Relaxed structures from a DFT study of an N vacancy near the interface of Al2O3 on GaN(0001)

They can include metastable forms and reference structures, such as a clean host or a free molecule. Learned potentials proposed many of the starting structures, and made any amorphous part.

A periodic cell (Al52Ga75H4N74O79, charge -4, net moment 1 μB), relaxed in r2SCAN:
284
Lattice="11.4785 0 0 -0.4415 11.47 0 -0.3313 -0.3754 23.6772" pbc="T T T"
N 0.79 10.088 0.033
N 8.731 2.507 0.125
N 2.524 3.999 0.072
N 6.559 0.173 0.197
N 0.318 1.701 0.206
N 10.974 4.798 0.156
N 4.772 6.252 0.158
N 6.971 8.56 0.155
N 3.914 9.362 0.2
N 1.703 7.059 0.265
N 10.062 7.862 0.288
N 9.15 10.912 0.296
Ga 5.152 1.476 0.587
Ga 2.147 2.191 0.703
Ga 4.358 4.429 0.73
Ga 2.546 10.629 0.747
Ga 10.443 3.026 0.834
Ga 7.264 3.835 0.84
Ga 1.245 5.235 0.837
Ga 9.58 6.02 0.822
Ga 6.601 6.72 0.791
Ga 3.512 7.555 0.837
Ga 5.687 9.841 0.842
Ga 10.963 11.348 0.815
Ga 8.296 0.794 0.886
Ga 0.358 8.358 0.853
Ga 8.692 9.102 0.905
N 5.124 1.323 2.559
N 2.107 2.189 2.668
N 4.392 4.417 2.691
N 9.74 6.09 2.745
N 6.609 6.738 2.742
N 2.544 10.591 2.703
N 8.309 0.717 2.793
N 10.473 2.973 2.76
N 1.284 5.241 2.765
N 3.488 7.528 2.765
N 0.404 8.339 2.779
N 8.749 9.104 2.821
N 5.682 9.831 2.77
N 10.969 11.373 2.752
Ga 5.944 3.078 3.131
Ga 6.524 0.204 3.34
Ga 3.433 0.919 3.322
Ga 7.989 5.279 3.276
Ga 4.842 6.201 3.341
Ga 0.327 1.716 3.363
Ga 2.631 3.947 3.354
Ga 10.96 4.739 3.388
Ga 1.711 7.028 3.396
Ga 10.099 7.83 3.404
Ga 6.989 8.523 3.407
Ga 3.899 9.34 3.362
Ga 0.812 10.115 3.41
Ga 9.176 10.919 3.401
Ga 8.477 2.685 3.47
N 6.526 0.177 5.312
N 3.439 0.927 5.295
N 0.367 1.689 5.329
N 5.65 3.227 5.315
N 2.56 3.975 5.321
N 7.873 5.529 5.344
N 4.78 6.278 5.31
N 1.685 7.039 5.349
N 3.88 9.348 5.322
N 10.964 4.747 5.356
N 10.087 7.814 5.359
N 6.983 8.585 5.357
N 0.799 10.106 5.358
N 9.198 10.876 5.359
N 8.77 2.452 5.454
Ga 5.207 1.469 5.925
Ga 7.407 3.742 5.946
Ga 4.346 4.478 5.916
Ga 6.558 6.779 5.939
Ga 3.461 7.552 5.941
Ga 5.65 9.87 5.944
Ga -0.078 -0.082 5.994
Ga 8.296 0.678 5.969
Ga 2.126 2.195 5.965
Ga 10.525 2.959 5.992
Ga 1.245 5.249 5.978
Ga 9.619 6.018 5.962
Ga 0.366 8.318 5.991
Ga 8.76 9.088 5.974
Ga 2.565 10.628 5.968
N 8.297 0.653 7.94
N 5.181 1.443 7.904
N 2.11 2.193 7.941
N 7.417 3.742 7.936
N 4.314 4.514 7.89
N 9.623 6.019 7.934
N 6.543 6.814 7.911
N 3.438 7.57 7.906
N 8.774 9.086 7.936
N 5.638 9.877 7.908
N 2.544 10.625 7.928
N -0.065 -0.098 7.961
N 10.538 2.949 7.973
N 1.23 5.255 7.964
N 0.36 8.31 7.954
Ga 8.742 2.449 8.529
Ga 5.638 3.232 8.5
Ga 2.579 3.973 8.545
Ga 4.776 6.293 8.493
Ga 6.983 8.612 8.508
Ga 3.873 9.359 8.534
Ga 6.516 0.198 8.55
Ga 3.435 0.928 8.582
Ga 0.363 1.669 8.636
Ga 10.918 4.745 8.583
Ga 7.852 5.526 8.553
Ga 1.688 7.047 8.572
Ga 10.076 7.782 8.586
Ga 0.801 10.082 8.613
Ga 9.201 10.876 8.579
N 5.627 3.25 10.449
N 4.783 6.314 10.433
N 6.493 0.245 10.507
N 8.738 2.446 10.491
N 2.601 3.964 10.524
N 7.817 5.533 10.536
N 6.992 8.666 10.454
N 3.858 9.375 10.49
N 9.224 10.882 10.534
N 3.404 0.921 10.553
N 10.875 4.738 10.572
N 1.7 7.021 10.573
N 10.073 7.75 10.553
N 0.81 10.016 10.59
N 0.351 1.629 10.65
Ga 1.223 5.206 11.004
Ga 10.471 2.923 11.142
Ga 7.391 3.716 11.051
Ga 4.372 4.551 11.082
Ga 6.517 6.871 11.063
Ga 3.487 7.585 11.081
Ga 8.778 9.107 11.083
Ga 5.637 9.925 11.055
Ga 8.285 0.664 11.172
Ga 5.155 1.513 11.167
Ga 2.124 2.206 11.217
Ga 2.541 10.613 11.218
Ga 9.537 6.013 11.282
Ga 0.343 8.233 11.255
Ga -0.506 11.268 11.299
H 8.303 0.598 12.708
O 1.083 5.013 12.845
O 6.568 7.392 12.84
O 7.292 3.372 12.89
O 3.877 7.524 12.893
O 9.062 8.969 12.927
O 5.345 10.019 12.883
O 4.827 1.875 12.966
O 4.728 4.746 12.966
O 1.836 2.448 13.074
O 10.374 2.989 13.106
O -0.256 10.694 13.103
O 2.553 10.861 13.123
O 9 6.132 13.162
O 0.208 7.85 13.189
Al 8.129 7.681 13.658
Al 5.581 3.278 13.768
Al 0.488 3.577 13.792
Al 5.287 8.399 13.799
Al 8.701 2.906 13.892
Al 4.017 6.085 13.913
Al 0.816 6.366 13.935
Al 4.179 10.928 13.934
Al 10.557 9.201 14.066
Al 1.114 11.146 14.312
Al 2.796 2.398 14.581
O 2.415 6.187 14.749
O 8.606 1.328 14.75
O -0.316 5.238 14.833
Al 9.311 5.738 14.931
O 6.95 8.627 14.857
O 4.248 9.435 14.96
O 5.483 0.484 15.069
O 0.378 0.802 15.14
O 4.111 3.515 15.072
O 5.064 6.873 15.063
O 9.616 7.634 15.111
O 6.634 2.976 15.249
O 8.944 4.02 15.195
O 0.692 9.639 15.24
O 9.415 10.251 15.214
Al 10.11 0.509 15.342
O 2.986 0.765 15.295
O 1.319 3.163 15.382
Al 6.986 1.179 15.617
O 7.489 5.932 15.699
Al 7.938 9.649 15.948
Al 6.479 7.327 16.13
Al 7.429 4.212 16.323
Al 2.415 6.488 16.493
Al 4.446 0.862 16.576
Al 0.582 1.956 16.632
Al -0.179 5.06 16.634
Al 4.057 9.159 16.645
O 7.22 11.095 16.567
O 10.281 1.431 16.817
Al 4.313 3.915 16.805
O 2.574 8.215 16.804
O 9.712 5.84 16.941
O 0.742 6.485 16.898
Al 0.959 9.087 16.883
Al 9.595 7.623 17.023
O 7.944 8.281 17.084
O 6.131 1.453 17.24
O 5.309 8.058 17.347
O 5.901 4.483 17.429
O 3.236 5.237 17.399
O 10.747 8.908 17.421
O 3.786 2.358 17.451
O -0.091 3.533 17.49
O 3.979 10.732 17.457
O 8.498 3.823 17.778
Al 9.578 2.476 18.019
Al 7.141 0.381 18.099
O 1.412 1.344 18.082
O 1.528 9.825 18.451
O 8.505 1.195 18.744
Al 9.057 5.377 18.676
O 9.682 7.253 18.977
Al 5.051 7.683 19.065
Al 10.239 9.304 19.114
Al 1.506 -0.042 19.169
Al 3.297 2.334 19.214
O 2.092 3.742 19.254
Al 5.899 4.668 19.264
O 8.648 10.123 19.329
O 5.889 10.811 19.265
O -0.665 11.014 19.276
Al 0.293 3.507 19.389
O 10.716 5.009 19.367
Al 2.898 5.345 19.37
O 4.626 6.019 19.405
O 3.717 8.803 19.403
Al 4.076 10.63 19.359
O 3.36 0.519 19.523
O 10.561 2.216 19.509
O 1.658 6.665 19.452
Al 9.859 0.52 19.686
O 7.557 5.26 19.679
Al 1.92 8.457 19.663
O 4.831 3.272 19.781
Al -0.214 6.684 19.807
O 6.467 8.119 19.931
Al 7.095 9.702 19.88
O 0.092 8.507 20.074
O 1.087 11.122 21.087
O 6.873 2.141 21.219
O 2.983 2.197 21.235
O 0.508 3.721 21.28
O 3.053 5.121 21.286
O 3.935 10.611 21.311
O 9.35 0.645 21.419
Al 5.431 3.006 21.547
O 5.862 4.85 21.459
O 10.769 6.343 21.542
O 2.026 8.628 21.479
Al 3.064 0.431 21.648
O 9.011 3.909 21.553
O 7.232 9.787 21.638
Al 7.662 5.205 21.653
O 8.044 7.008 21.659
O 4.818 7.649 21.734
O 10.013 9.294 21.724
Al 0.452 9.575 21.78
Al 8.416 2.192 21.941
Al 2.186 3.65 21.879
Al 6.625 8.091 21.916
Al 10.614 4.564 21.987
Al 4.483 5.893 21.991
Al 3.647 9.002 22.036
Al 9.632 7.563 22.155
Al 8.756 10.507 22.168
H 6.31 -0.263 22.859
H -0.055 1.309 22.863
H 1.371 6.708 22.922
N 5.119 2.817 23.385
N 3.05 0.502 23.591
N 7.581 5.19 23.603

A periodic cell (Al52Ga75H4N74O79, charge -4, net moment 1 μB), relaxed in r2SCAN:
284
Lattice="11.4785 0 0 -0.4415 11.47 0 -0.3313 -0.3754 23.6772" pbc="T T T"
N 0.781 10.091 0.033
N 8.713 2.505 0.125
N 2.51 4.003 0.065
N 6.552 0.175 0.203
N 0.308 1.704 0.2
N 10.96 4.8 0.152
N 4.763 6.259 0.159
N 6.964 8.552 0.163
N 3.909 9.369 0.199
N 1.695 7.066 0.26
N 10.048 7.853 0.297
N 9.14 10.913 0.303
Ga 5.142 1.474 0.592
Ga 2.139 2.195 0.702
Ga 4.327 4.444 0.723
Ga 2.538 10.632 0.748
Ga 10.437 3.029 0.822
Ga 7.203 3.776 0.786
Ga 1.234 5.244 0.83
Ga 9.565 6.012 0.83
Ga 6.588 6.717 0.803
Ga 3.502 7.564 0.835
Ga 5.681 9.839 0.844
Ga 10.957 11.351 0.815
Ga 8.29 0.792 0.892
Ga 0.349 8.361 0.853
Ga 8.684 9.101 0.911
N 5.15 1.366 2.572
N 2.111 2.199 2.664
N 4.366 4.446 2.681
N 2.548 10.611 2.702
N 8.304 0.763 2.804
N 10.491 2.986 2.751
N 1.278 5.257 2.758
N 9.709 6.076 2.756
N 6.614 6.721 2.754
N 3.485 7.545 2.763
N 0.394 8.345 2.778
N 8.743 9.117 2.825
N 5.685 9.84 2.771
N 10.965 11.383 2.75
Ga 5.914 3.154 3.086
Ga 3.444 0.939 3.326
Ga 4.829 6.222 3.348
Ga 6.526 0.211 3.351
Ga 0.339 1.72 3.368
Ga 2.617 3.96 3.357
Ga 10.971 4.754 3.397
Ga 7.983 5.303 3.368
Ga 1.71 7.043 3.4
Ga 10.091 7.834 3.409
Ga 6.988 8.526 3.416
Ga 3.897 9.355 3.37
Ga 0.812 10.125 3.412
Ga 9.172 10.935 3.41
Ga 8.572 2.707 3.477
N 6.534 0.187 5.313
N 3.449 0.941 5.293
N 0.373 1.7 5.329
N 5.68 3.24 5.259
N 2.569 3.984 5.318
N 4.784 6.289 5.311
N 1.689 7.049 5.349
N 3.885 9.358 5.324
N 8.78 2.461 5.449
N 10.971 4.757 5.358
N 7.882 5.545 5.375
N 10.091 7.823 5.361
N 6.986 8.593 5.361
N 0.805 10.117 5.357
N 9.202 10.887 5.361
Ga 5.218 1.486 5.917
Ga 4.361 4.483 5.906
Ga 3.463 7.563 5.95
Ga -0.072 -0.072 6
Ga 8.303 0.686 5.979
Ga 2.132 2.205 5.97
Ga 10.537 2.969 6.007
Ga 7.42 3.749 5.962
Ga 1.255 5.259 5.987
Ga 9.636 6.033 5.984
Ga 6.555 6.796 5.958
Ga 0.371 8.33 5.997
Ga 8.764 9.099 5.982
Ga 5.653 9.881 5.953
Ga 2.571 10.64 5.973
N 8.303 0.665 7.943
N 5.19 1.459 7.894
N 2.115 2.203 7.942
N 7.423 3.75 7.94
N 4.327 4.517 7.879
N 9.631 6.029 7.946
N 6.548 6.824 7.92
N 3.443 7.579 7.911
N 8.778 9.096 7.941
N 5.643 9.888 7.913
N 2.55 10.635 7.93
N -0.061 -0.087 7.965
N 10.542 2.958 7.979
N 1.237 5.264 7.967
N 0.365 8.321 7.958
Ga 8.748 2.458 8.543
Ga 5.645 3.241 8.512
Ga 2.588 3.981 8.548
Ga 4.779 6.299 8.498
Ga 6.988 8.624 8.519
Ga 3.877 9.368 8.542
Ga 6.52 0.21 8.554
Ga 3.443 0.939 8.584
Ga 0.371 1.678 8.645
Ga 10.928 4.753 8.595
Ga 7.858 5.536 8.564
Ga 1.692 7.057 8.581
Ga 10.082 7.795 8.598
Ga 0.807 10.093 8.62
Ga 9.207 10.886 8.588
N 4.787 6.321 10.437
N 6.497 0.254 10.511
N 8.742 2.455 10.5
N 5.634 3.259 10.457
N 2.609 3.972 10.528
N 7.822 5.54 10.544
N 6.997 8.675 10.463
N 3.862 9.383 10.497
N 9.228 10.891 10.542
N 3.411 0.929 10.557
N 10.881 4.745 10.581
N 1.703 7.029 10.582
N 10.077 7.759 10.564
N 0.814 10.026 10.598
N 0.356 1.638 10.658
Ga 1.229 5.213 11.011
Ga 10.477 2.93 11.15
Ga 7.397 3.725 11.062
Ga 4.377 4.56 11.09
Ga 6.52 6.879 11.069
Ga 3.491 7.593 11.088
Ga 8.783 9.116 11.092
Ga 5.64 9.934 11.06
Ga 8.288 0.672 11.179
Ga 5.159 1.521 11.175
Ga 2.13 2.214 11.223
Ga 2.545 10.622 11.223
Ga 9.543 6.021 11.291
Ga 0.349 8.242 11.265
Ga -0.501 11.277 11.307
H 8.299 0.609 12.715
O 6.567 7.396 12.847
O 7.296 3.379 12.902
O 1.086 5.018 12.854
O 3.877 7.528 12.902
O 9.062 8.977 12.939
O 5.352 10.021 12.89
O 4.832 1.884 12.974
O 4.735 4.755 12.973
O 1.837 2.455 13.084
O 10.376 2.993 13.117
O -0.255 10.702 13.115
O 2.556 10.872 13.133
O 8.997 6.139 13.172
O 0.208 7.86 13.205
Al 8.127 7.686 13.663
Al 5.584 3.288 13.772
Al 0.49 3.582 13.796
Al 5.288 8.401 13.803
Al 8.706 2.91 13.898
Al 4.015 6.088 13.922
Al 0.816 6.372 13.941
Al 4.184 10.926 13.934
Al 10.559 9.208 14.072
Al 1.115 11.157 14.319
Al 2.793 2.409 14.591
O 8.604 1.334 14.762
O -0.32 5.247 14.84
O 2.413 6.193 14.762
Al 9.31 5.743 14.935
O 6.95 8.629 14.867
O 4.247 9.436 14.966
O 5.479 0.485 15.074
O 0.375 0.811 15.149
O 4.107 3.53 15.075
O 5.063 6.874 15.075
O 9.616 7.637 15.124
O 8.944 4.023 15.205
O 9.417 10.255 15.227
Al 10.108 0.512 15.349
O 2.979 0.779 15.309
O 6.628 2.98 15.26
O 0.696 9.653 15.254
O 1.314 3.173 15.394
Al 6.981 1.183 15.622
O 7.491 5.937 15.708
Al 7.939 9.65 15.956
Al 6.478 7.329 16.137
Al 7.43 4.217 16.326
Al 2.41 6.488 16.505
Al 4.44 0.863 16.573
Al 0.579 1.959 16.639
Al -0.183 5.055 16.637
Al 4.053 9.159 16.649
O 7.215 11.095 16.572
O 10.278 1.425 16.831
Al 4.315 3.923 16.805
O 2.568 8.216 16.82
O 0.743 6.469 16.924
Al 0.96 9.103 16.894
O 9.711 5.839 16.958
Al 9.595 7.623 17.027
O 7.945 8.285 17.096
O 6.123 1.451 17.247
O 3.782 2.364 17.443
O 5.9 4.495 17.429
O 3.233 5.237 17.414
O 5.308 8.063 17.355
O 10.751 8.904 17.435
O -0.098 3.531 17.503
O 3.97 10.734 17.462
O 8.492 3.823 17.787
Al 9.568 2.473 18.027
Al 7.133 0.377 18.102
O 1.407 1.354 18.097
O 1.529 9.835 18.466
Al 9.053 5.375 18.687
O 8.492 1.194 18.753
O 9.679 7.255 18.995
Al 5.05 7.686 19.071
Al 10.233 9.298 19.125
Al 1.498 -0.035 19.18
Al 3.302 2.339 19.197
O 2.09 3.734 19.276
Al 5.898 4.674 19.259
O 8.643 10.123 19.339
O 5.884 10.805 19.268
O -0.671 11.011 19.29
Al 0.286 3.498 19.391
O 10.708 5.002 19.391
Al 2.897 5.345 19.371
O 4.625 6.023 19.415
O 3.717 8.806 19.412
Al 4.069 10.634 19.359
O 3.356 0.531 19.535
O 10.55 2.21 19.518
O 1.657 6.665 19.465
Al 9.847 0.513 19.69
O 7.552 5.255 19.693
Al 1.919 8.458 19.668
O 4.829 3.282 19.76
Al -0.215 6.682 19.816
O 6.472 8.11 19.938
Al 7.089 9.697 19.885
O 0.092 8.509 20.085
O 1.527 -0.33 21.098
O 6.835 2.135 21.237
O 3.064 2.219 21.269
O 0.502 3.698 21.287
O 3.047 5.125 21.289
O 3.937 10.618 21.313
O 9.329 0.64 21.423
Al 5.376 2.993 21.536
O 5.845 4.839 21.472
O 2.024 8.641 21.482
O 8.994 3.897 21.565
O 10.765 6.339 21.55
O 7.224 9.777 21.646
Al 3.074 0.436 21.651
Al 7.641 5.181 21.672
O 8.029 6.979 21.692
O 4.813 7.652 21.737
O 10.001 9.286 21.731
Al 0.447 9.581 21.78
Al 8.39 2.18 21.936
Al 2.185 3.652 21.872
Al 6.619 8.082 21.921
Al 10.605 4.555 21.978
Al 4.475 5.898 21.99
Al 3.647 9.009 22.035
Al 9.623 7.553 22.162
Al 8.746 10.501 22.174
H 6.304 -0.26 22.865
H -0.059 1.31 22.856
H 1.363 6.717 22.917
N 5.117 2.825 23.398
N 3.048 0.506 23.595
N 7.551 5.148 23.649

A periodic cell (Al52Ga75H4N74O79, charge -3), relaxed in r2SCAN:
284
Lattice="11.4785 0 0 -0.4415 11.47 0 -0.3313 -0.3754 23.6772" pbc="T T T"
N 0.788 10.089 0.04
N 8.722 2.505 0.13
N 2.52 4 0.074
N 6.555 0.173 0.204
N 0.313 1.701 0.215
N 10.968 4.794 0.158
N 4.768 6.254 0.166
N 6.968 8.558 0.161
N 3.911 9.363 0.203
N 1.699 7.059 0.271
N 10.057 7.857 0.294
N 9.148 10.911 0.303
Ga 5.151 1.477 0.593
Ga 2.144 2.192 0.706
Ga 4.347 4.434 0.736
Ga 10.436 3.025 0.836
Ga 7.241 3.821 0.818
Ga 1.24 5.235 0.838
Ga 9.574 6.015 0.823
Ga 6.596 6.721 0.796
Ga 3.507 7.557 0.84
Ga 5.684 9.84 0.845
Ga 2.544 10.63 0.751
Ga 10.961 11.346 0.819
Ga 8.294 0.791 0.891
Ga 0.354 8.358 0.856
Ga 8.689 9.1 0.908
N 5.135 1.34 2.57
N 2.106 2.192 2.675
N 4.385 4.423 2.699
N 2.546 10.597 2.71
N 8.308 0.723 2.803
N 10.469 2.973 2.767
N 1.279 5.242 2.77
N 9.724 6.077 2.752
N 6.606 6.736 2.75
N 3.483 7.532 2.772
N 0.398 8.337 2.784
N 8.747 9.103 2.827
N 5.681 9.834 2.776
N 10.968 11.373 2.759
Ga 5.95 3.102 3.117
Ga 6.524 0.206 3.345
Ga 3.438 0.926 3.323
Ga 7.975 5.283 3.294
Ga 4.836 6.207 3.343
Ga 0.328 1.715 3.366
Ga 2.626 3.95 3.357
Ga 10.959 4.739 3.393
Ga 1.707 7.029 3.398
Ga 10.094 7.824 3.404
Ga 6.987 8.525 3.41
Ga 3.897 9.344 3.365
Ga 0.812 10.115 3.411
Ga 9.175 10.918 3.405
Ga 8.501 2.677 3.481
N 6.528 0.178 5.319
N 3.441 0.929 5.3
N 0.37 1.689 5.337
N 5.658 3.229 5.31
N 2.56 3.976 5.329
N 4.779 6.281 5.316
N 3.88 9.349 5.329
N 10.965 4.746 5.365
N 7.874 5.53 5.354
N 1.684 7.038 5.357
N 10.087 7.812 5.364
N 6.983 8.585 5.363
N 0.8 10.105 5.363
N 9.2 10.874 5.366
N 8.777 2.449 5.469
Ga 5.211 1.473 5.922
Ga 7.412 3.739 5.947
Ga 4.35 4.478 5.912
Ga 6.557 6.781 5.942
Ga 3.46 7.554 5.942
Ga 5.651 9.872 5.945
Ga -0.077 -0.082 5.995
Ga 8.298 0.675 5.973
Ga 2.128 2.195 5.966
Ga 10.53 2.958 6
Ga 1.246 5.25 5.981
Ga 9.62 6.019 5.965
Ga 0.366 8.318 5.99
Ga 8.761 9.086 5.975
Ga 2.566 10.63 5.967
N 8.299 0.651 7.946
N 5.183 1.444 7.903
N 2.11 2.194 7.947
N 7.42 3.741 7.939
N 4.316 4.514 7.889
N 9.624 6.019 7.938
N 6.544 6.814 7.914
N 3.438 7.571 7.91
N 8.777 9.084 7.94
N 5.639 9.876 7.911
N 2.544 10.626 7.93
N -0.062 -0.099 7.966
N 10.543 2.949 7.983
N 1.23 5.256 7.974
N 0.361 8.309 7.957
Ga 6.516 0.198 8.55
Ga 8.744 2.448 8.528
Ga 5.64 3.232 8.495
Ga 2.583 3.973 8.542
Ga 4.777 6.293 8.491
Ga 6.984 8.612 8.509
Ga 3.874 9.36 8.533
Ga 3.438 0.929 8.579
Ga 0.365 1.666 8.637
Ga 10.917 4.747 8.585
Ga 7.851 5.525 8.551
Ga 1.69 7.049 8.571
Ga 10.077 7.782 8.585
Ga 0.804 10.081 8.611
Ga 9.203 10.874 8.58
N 5.627 3.251 10.443
N 4.784 6.314 10.43
N 6.493 0.245 10.506
N 3.403 0.922 10.55
N 8.74 2.448 10.489
N 2.6 3.968 10.52
N 7.818 5.532 10.533
N 6.993 8.666 10.454
N 3.858 9.376 10.487
N 9.227 10.882 10.534
N 0.352 1.63 10.649
N 10.876 4.741 10.573
N 1.701 7.024 10.572
N 10.076 7.75 10.552
N 0.811 10.015 10.588
Ga 7.39 3.715 11.046
Ga 1.225 5.21 11.004
Ga 10.472 2.923 11.14
Ga 4.375 4.55 11.076
Ga 6.517 6.869 11.064
Ga 3.492 7.586 11.079
Ga 8.778 9.107 11.085
Ga 5.638 9.925 11.056
Ga 8.285 0.665 11.172
Ga 5.156 1.513 11.163
Ga 2.128 2.208 11.216
Ga 2.544 10.614 11.215
Ga 9.536 6.016 11.277
Ga 0.344 8.234 11.253
Ga -0.505 11.266 11.297
H 8.313 0.599 12.706
O 1.084 5.019 12.84
O 6.576 7.385 12.837
O 7.293 3.374 12.881
O 3.879 7.521 12.887
O 9.067 8.965 12.922
O 5.343 10.014 12.879
O 4.822 1.883 12.954
O 4.723 4.746 12.954
O 1.835 2.454 13.064
O 10.375 2.996 13.093
O 9.019 6.13 13.147
O -0.252 10.695 13.094
O 2.553 10.854 13.113
O 0.216 7.849 13.173
Al 8.136 7.676 13.66
Al 5.579 3.279 13.763
Al 0.487 3.584 13.791
Al 5.293 8.396 13.8
Al 8.699 2.904 13.888
Al 4.019 6.084 13.91
Al 0.82 6.368 13.937
Al 4.175 10.92 13.936
Al 10.558 9.203 14.067
Al 1.115 11.145 14.313
Al 2.795 2.397 14.574
O 8.607 1.325 14.74
O 2.419 6.189 14.744
O -0.31 5.233 14.827
Al 9.319 5.735 14.926
O 6.953 8.626 14.85
O 4.251 9.431 14.96
O 5.483 0.486 15.059
O 0.374 0.8 15.135
O 4.111 3.518 15.061
O 5.069 6.869 15.057
O 9.622 7.631 15.1
O 6.638 2.976 15.238
O 8.949 4.017 15.187
O 0.688 9.631 15.232
O 9.415 10.25 15.209
Al 10.107 0.508 15.343
O 2.988 0.759 15.277
O 1.32 3.158 15.371
Al 6.987 1.177 15.612
O 7.497 5.934 15.675
Al 7.938 9.648 15.946
Al 6.484 7.324 16.127
Al 7.433 4.215 16.312
Al 2.419 6.493 16.49
Al 4.449 0.861 16.569
Al 0.58 1.96 16.628
Al -0.174 5.067 16.635
Al 4.06 9.16 16.647
O 7.221 11.095 16.562
O 10.276 1.444 16.809
Al 4.313 3.919 16.796
O 2.578 8.219 16.8
O 9.713 5.838 16.934
O 0.738 6.506 16.872
Al 0.956 9.08 16.881
Al 9.597 7.62 17.023
O 7.945 8.275 17.075
O 6.133 1.453 17.232
O 5.312 8.056 17.343
O 3.786 2.358 17.436
O 5.902 4.494 17.412
O 3.226 5.233 17.394
O 10.742 8.912 17.419
O -0.072 3.54 17.488
O 3.978 10.736 17.454
O 8.497 3.826 17.771
Al 9.568 2.473 18.02
Al 7.138 0.378 18.096
O 1.41 1.337 18.069
O 1.525 9.823 18.45
O 8.5 1.193 18.745
Al 9.057 5.375 18.677
O 9.681 7.247 18.973
Al 5.051 7.685 19.064
Al 10.238 9.307 19.114
Al 1.504 -0.041 19.165
Al 3.317 2.337 19.202
O 2.101 3.73 19.267
Al 5.901 4.673 19.252
O 8.646 10.122 19.331
O 5.887 10.81 19.263
O -0.667 11.015 19.282
Al 0.296 3.502 19.384
O 10.718 5.005 19.369
Al 2.899 5.344 19.371
O 4.625 6.019 19.397
O 1.655 6.662 19.445
O 3.716 8.805 19.401
Al 4.073 10.633 19.36
O 3.357 0.527 19.525
O 10.559 2.215 19.503
Al 9.855 0.519 19.69
O 7.556 5.256 19.68
Al 1.917 8.457 19.662
O 4.84 3.277 19.76
Al -0.217 6.682 19.812
O 6.467 8.119 19.934
Al 7.092 9.704 19.885
O 0.088 8.505 20.075
O 1.09 11.133 21.092
O 6.848 2.132 21.235
O 3.056 2.213 21.263
O 0.511 3.706 21.283
O 3.052 5.125 21.288
O 3.934 10.612 21.312
O 9.342 0.644 21.422
Al 5.398 2.998 21.544
O 5.853 4.845 21.464
O 10.765 6.336 21.545
O 2.023 8.632 21.479
O 9.002 3.901 21.558
O 7.23 9.784 21.644
Al 3.072 0.434 21.652
Al 7.652 5.195 21.657
O 8.038 6.998 21.669
O 4.816 7.649 21.738
O 10.012 9.291 21.732
Al 0.45 9.581 21.782
Al 8.398 2.186 21.942
Al 2.192 3.65 21.878
Al 6.623 8.089 21.918
Al 10.611 4.553 21.984
Al 4.481 5.894 21.997
Al 3.645 9.002 22.037
Al 9.629 7.558 22.159
Al 8.754 10.505 22.172
H 6.308 -0.263 22.866
H -0.06 1.308 22.872
H 1.367 6.707 22.928
N 5.13 2.826 23.404
N 3.05 0.505 23.598
N 7.569 5.178 23.616
